Relaxed surfaces of ZnMg3O4 (I4/mmm)

Miller indices refer to the conventional cell with roughly a = 4.2 Å, c = 8.4 Å. A slab's termination, or an adsorbate's site, needn't be the most stable one. Unless it was free, the lattice is the bulk crystal's, which may come from another functional.

A (001) slab (9 Mg, 12 O and 3 Zn atoms), relaxed in r2SCAN with the first 8 atoms held:
24
Lattice="4.2184 0 0 0 4.2184 0 0 0 24.9244" pbc="T T F"
Mg 0 0 11.388
O 2.109 0 11.388
O 0 2.109 11.388
Zn 2.109 2.109 11.388
O 0 0 13.466
Mg 2.109 0 13.501
Mg 0 2.109 13.501
O 2.109 2.109 13.537
O 2.109 0 7.145
O 0 2.109 7.145
Zn 0 0 7.185
Mg 2.109 2.109 7.164
O 2.109 2.109 9.239
O 0 0 9.311
Mg 2.109 0 9.271
Mg 0 2.109 9.271
Zn 0 0 15.626
O 2.109 0 15.609
O 0 2.109 15.609
Mg 2.109 2.109 15.619
Mg 2.109 0 17.691
Mg 0 2.109 17.691
O 2.109 2.109 17.719
O 0 0 17.787
